Relaxed crystal structures

Tm2CuIn (Fm-3m), relaxed in r2SCAN:
{"group": "Fm-3m", "cell": {"a": 7.14}, "sites": [["Cu", "4a", 0, 0, 0], ["Tm", "8c", 0.25, 0.25, 0.25], ["In", "4b", 0.5, 0.5, 0.5]]}

Tm2ZnIn (Fm-3m), relaxed in r2SCAN:
{"group": "Fm-3m", "cell": {"a": 7.199}, "sites": [["Zn", "4a", 0, 0, 0], ["Tm", "8c", 0.25, 0.25, 0.25], ["In", "4b", 0.5, 0.5, 0.5]]}

Tm6In2B (Fm-3m), relaxed in r2SCAN:
{"group": "Fm-3m", "cell": {"a": 9.721}, "sites": [["B", "4a", 0, 0, 0], ["In", "8c", 0.25, 0.25, 0.25], ["Tm", "24e", 0.2481, 0, 0]]}

Tm6InAl (Fm-3m), relaxed in r2SCAN:
{"group": "Fm-3m", "cell": {"a": 9.432}, "sites": [["In", "4a", 0, 0, 0], ["Al", "4b", 0.5, 0.5, 0.5], ["Tm", "24d", 0, 0.25, 0.25]]}

Tm6TlIn (Fm-3m), relaxed in r2SCAN:
{"group": "Fm-3m", "cell": {"a": 9.521}, "sites": [["In", "4a", 0, 0, 0], ["Tl", "4b", 0.5, 0.5, 0.5], ["Tm", "24d", 0, 0.25, 0.25]]}

Tm3InB (Pm-3m), relaxed in r2SCAN:
{"group": "Pm-3m", "cell": {"a": 4.941}, "sites": [["In", "1a", 0, 0, 0], ["Tm", "3c", 0, 0.5, 0.5], ["B", "1b", 0.5, 0.5, 0.5]]}

Tm6InSn (Fm-3m), relaxed in r2SCAN:
{"group": "Fm-3m", "cell": {"a": 9.51}, "sites": [["In", "4a", 0, 0, 0], ["Sn", "4b", 0.5, 0.5, 0.5], ["Tm", "24d", 0, 0.25, 0.25]]}

Tm6InPb (Fm-3m), relaxed in r2SCAN:
{"group": "Fm-3m", "cell": {"a": 9.557}, "sites": [["In", "4a", 0, 0, 0], ["Pb", "4b", 0.5, 0.5, 0.5], ["Tm", "24d", 0, 0.25, 0.25]]}

Tm6In2B (Fm-3m), relaxed in PBEsol:
{"group": "Fm-3m", "cell": {"a": 9.617}, "sites": [["B", "4a", 0, 0, 0], ["In", "8c", 0.25, 0.25, 0.25], ["Tm", "24e", 0.2489, 0, 0]]}
